Relaxed structures from a DFT study of Mo (Im-3m); in tension along [111]

They can include metastable forms, forms that only their symmetry keeps from distorting, and reference structures, such as a clean host or a free molecule. Many lattices were held, and may come from another functional.

The crystal (Mo), relaxed in r2SCAN with its tensile strain held at 1% and its other strains free:
{"group": "R-3m", "cell": {"a": 4.442, "c": 2.756}, "sites": [["Mo", "3a", 0, 0, 0]]}

The crystal (Mo), relaxed in r2SCAN with its tensile strain held at 2.5% and its other strains free:
{"group": "R-3m", "cell": {"a": 4.421, "c": 2.797}, "sites": [["Mo", "3a", 0, 0, 0]]}

The crystal (Mo), relaxed in r2SCAN with its tensile strain held at 5% and its other strains free:
{"group": "R-3m", "cell": {"a": 4.387, "c": 2.866}, "sites": [["Mo", "3a", 0, 0, 0]]}

The crystal (Mo), relaxed in r2SCAN with its tensile strain held at 7.5% and its other strains free:
{"group": "R-3m", "cell": {"a": 4.355, "c": 2.934}, "sites": [["Mo", "3a", 0, 0, 0]]}

The crystal (Mo), relaxed in r2SCAN with its tensile strain held at 10% and its other strains free:
{"group": "R-3m", "cell": {"a": 4.323, "c": 3.002}, "sites": [["Mo", "3a", 0, 0, 0]]}

The crystal (Mo), relaxed in r2SCAN with its tensile strain held at 12.5% and its other strains free:
{"group": "R-3m", "cell": {"a": 4.293, "c": 3.07}, "sites": [["Mo", "3a", 0, 0, 0]]}

The crystal (Mo), relaxed in r2SCAN with its tensile strain held at 15% and its other strains free:
{"group": "R-3m", "cell": {"a": 4.266, "c": 3.139}, "sites": [["Mo", "3a", 0, 0, 0]]}

The crystal (Mo), relaxed in r2SCAN with its tensile strain held at 17.5% and its other strains free:
{"group": "R-3m", "cell": {"a": 4.242, "c": 3.207}, "sites": [["Mo", "3a", 0, 0, 0]]}

The crystal (Mo), relaxed in r2SCAN with its tensile strain held at 20% and its other strains free:
{"group": "R-3m", "cell": {"a": 4.216, "c": 3.275}, "sites": [["Mo", "3a", 0, 0, 0]]}

The crystal (Mo), relaxed in r2SCAN with its tensile strain held at 22.5% and its other strains free:
{"group": "R-3m", "cell": {"a": 4.192, "c": 3.343}, "sites": [["Mo", "3a", 0, 0, 0]]}

The crystal (Mo), relaxed in r2SCAN with its tensile strain held at 27.5% and its other strains free:
{"group": "R-3m", "cell": {"a": 4.134, "c": 3.48}, "sites": [["Mo", "3a", 0, 0, 0]]}

The crystal (Mo), relaxed in r2SCAN with its tensile strain held at 25% and its other strains free:
{"group": "R-3m", "cell": {"a": 4.165, "c": 3.411}, "sites": [["Mo", "3a", 0, 0, 0]]}

The crystal (Mo), relaxed in PBEsol with its tensile strain held at 1% and its other strains free:
{"group": "R-3m", "cell": {"a": 4.413, "c": 2.738}, "sites": [["Mo", "3a", 0, 0, 0]]}

The crystal (Mo), relaxed in PBEsol with its tensile strain held at 2.5% and its other strains free:
{"group": "R-3m", "cell": {"a": 4.392, "c": 2.779}, "sites": [["Mo", "3a", 0, 0, 0]]}

The crystal (Mo), relaxed in PBEsol with its tensile strain held at 5% and its other strains free:
{"group": "R-3m", "cell": {"a": 4.358, "c": 2.847}, "sites": [["Mo", "3a", 0, 0, 0]]}

The crystal (Mo), relaxed in PBEsol with its tensile strain held at 7.5% and its other strains free:
{"group": "R-3m", "cell": {"a": 4.326, "c": 2.914}, "sites": [["Mo", "3a", 0, 0, 0]]}

The crystal (Mo), relaxed in PBEsol with its tensile strain held at 10% and its other strains free:
{"group": "R-3m", "cell": {"a": 4.296, "c": 2.982}, "sites": [["Mo", "3a", 0, 0, 0]]}

The crystal (Mo), relaxed in PBEsol with its tensile strain held at 12.5% and its other strains free:
{"group": "R-3m", "cell": {"a": 4.266, "c": 3.05}, "sites": [["Mo", "3a", 0, 0, 0]]}

The crystal (Mo), relaxed in PBEsol with its tensile strain held at 15% and its other strains free:
{"group": "R-3m", "cell": {"a": 4.239, "c": 3.118}, "sites": [["Mo", "3a", 0, 0, 0]]}

The crystal (Mo), relaxed in PBEsol with its tensile strain held at 17.5% and its other strains free:
{"group": "R-3m", "cell": {"a": 4.213, "c": 3.185}, "sites": [["Mo", "3a", 0, 0, 0]]}

The crystal (Mo), relaxed in PBEsol with its tensile strain held at 20% and its other strains free:
{"group": "R-3m", "cell": {"a": 4.187, "c": 3.253}, "sites": [["Mo", "3a", 0, 0, 0]]}

The crystal (Mo), relaxed in PBEsol with its tensile strain held at 25% and its other strains free:
{"group": "R-3m", "cell": {"a": 4.131, "c": 3.389}, "sites": [["Mo", "3a", 0, 0, 0]]}

The crystal (Mo), relaxed in PBEsol with its tensile strain held at 22.5% and its other strains free:
{"group": "R-3m", "cell": {"a": 4.161, "c": 3.321}, "sites": [["Mo", "3a", 0, 0, 0]]}

The crystal (Mo), relaxed in PBEsol with its tensile strain held at 27.5% and its other strains free:
{"group": "R-3m", "cell": {"a": 4.1, "c": 3.457}, "sites": [["Mo", "3a", 0, 0, 0]]}

The crystal (Mo), relaxed in RPBE with its tensile strain held at 1% and its other strains free:
{"group": "R-3m", "cell": {"a": 4.476, "c": 2.778}, "sites": [["Mo", "3a", 0, 0, 0]]}

The crystal (Mo), relaxed in RPBE with its tensile strain held at 2.5% and its other strains free:
{"group": "R-3m", "cell": {"a": 4.455, "c": 2.819}, "sites": [["Mo", "3a", 0, 0, 0]]}

The crystal (Mo), relaxed in RPBE with its tensile strain held at 5% and its other strains free:
{"group": "R-3m", "cell": {"a": 4.422, "c": 2.888}, "sites": [["Mo", "3a", 0, 0, 0]]}

The crystal (Mo), relaxed in RPBE with its tensile strain held at 7.5% and its other strains free:
{"group": "R-3m", "cell": {"a": 4.39, "c": 2.956}, "sites": [["Mo", "3a", 0, 0, 0]]}

The crystal (Mo), relaxed in RPBE with its tensile strain held at 10% and its other strains free:
{"group": "R-3m", "cell": {"a": 4.359, "c": 3.025}, "sites": [["Mo", "3a", 0, 0, 0]]}

The crystal (Mo), relaxed in RPBE with its tensile strain held at 12.5% and its other strains free:
{"group": "R-3m", "cell": {"a": 4.33, "c": 3.094}, "sites": [["Mo", "3a", 0, 0, 0]]}

The crystal (Mo), relaxed in RPBE with its tensile strain held at 15% and its other strains free:
{"group": "R-3m", "cell": {"a": 4.303, "c": 3.163}, "sites": [["Mo", "3a", 0, 0, 0]]}

The crystal (Mo), relaxed in RPBE with its tensile strain held at 17.5% and its other strains free:
{"group": "R-3m", "cell": {"a": 4.278, "c": 3.231}, "sites": [["Mo", "3a", 0, 0, 0]]}

The crystal (Mo), relaxed in RPBE with its tensile strain held at 20% and its other strains free:
{"group": "R-3m", "cell": {"a": 4.254, "c": 3.3}, "sites": [["Mo", "3a", 0, 0, 0]]}

The crystal (Mo), relaxed in RPBE with its tensile strain held at 25% and its other strains free:
{"group": "R-3m", "cell": {"a": 4.199, "c": 3.438}, "sites": [["Mo", "3a", 0, 0, 0]]}

The crystal (Mo), relaxed in RPBE with its tensile strain held at 27.5% and its other strains free:
{"group": "R-3m", "cell": {"a": 4.168, "c": 3.506}, "sites": [["Mo", "3a", 0, 0, 0]]}

The crystal (Mo), relaxed in RPBE with its tensile strain held at 22.5% and its other strains free:
{"group": "R-3m", "cell": {"a": 4.227, "c": 3.369}, "sites": [["Mo", "3a", 0, 0, 0]]}
